Relaxed crystal structures

Cs2Au (P63/mmc), relaxed in r2SCAN+rVV10:
{"group": "P6_3/mmc", "cell": {"a": 4.931, "c": 18.125}, "sites": [["Au", "2c", "1/3", "2/3", 0.25], ["Cs", "4f", "1/3", "2/3", 0.6322]]}

AuHg2 (P63/mmc), relaxed in r2SCAN+rVV10:
{"group": "P6_3/mmc", "cell": {"a": 2.942, "c": 16.795}, "sites": [["Au", "2c", "1/3", "2/3", 0.25], ["Hg", "4f", "1/3", "2/3", 0.5923]]}

Cs2Na (P63/mmc), relaxed in r2SCAN+rVV10:
{"group": "P6_3/mmc", "cell": {"a": 5.308, "c": 22.16}, "sites": [["Na", "2c", "1/3", "2/3", 0.25], ["Cs", "4f", "1/3", "2/3", 0.6048]]}

Ba2Ir (P63/mmc), relaxed in r2SCAN+rVV10:
{"group": "P6_3/mmc", "cell": {"a": 4.299, "c": 15.829}, "sites": [["Ir", "2c", "1/3", "2/3", 0.25], ["Ba", "4f", "1/3", "2/3", 0.6392]]}

Ba2Ir (P-3m1), relaxed in r2SCAN+rVV10:
{"group": "P-3m1", "cell": {"a": 4.489, "c": 7.277}, "sites": [["Ir", "1a", 0, 0, 0], ["Ba", "2d", "1/3", "2/3", 0.216]]}

VTe2 (P63/mmc), relaxed in r2SCAN+rVV10:
{"group": "P6_3/mmc", "cell": {"a": 3.608, "c": 13.933}, "sites": [["V", "2c", "1/3", "2/3", 0.25], ["Te", "4f", "1/3", "2/3", 0.6257]]}

MoS2 (P63/mmc), relaxed in r2SCAN+rVV10:
{"group": "P6_3/mmc", "cell": {"a": 3.173, "c": 12.435}, "sites": [["Mo", "2c", "1/3", "2/3", 0.25], ["S", "4f", "1/3", "2/3", 0.6249]]}

MoS2 (P63/mmc), relaxed in rev-vdW-DF2:
{"group": "P6_3/mmc", "cell": {"a": 3.169, "c": 12.36}, "sites": [["Mo", "2c", "1/3", "2/3", 0.25], ["S", "4f", "1/3", "2/3", 0.6231]]}

VSe2 (P63/mmc), relaxed in rev-vdW-DF2:
{"group": "P6_3/mmc", "cell": {"a": 3.323, "c": 12.586}, "sites": [["V", "2c", "1/3", "2/3", 0.25], ["Se", "4f", "1/3", "2/3", 0.6235]]}

Hf2S (P63/mmc), relaxed in r2SCAN+rVV10:
{"group": "P6_3/mmc", "cell": {"a": 3.274, "c": 12.236}, "sites": [["S", "2c", "1/3", "2/3", 0.25], ["Hf", "4f", "1/3", "2/3", 0.6011]]}
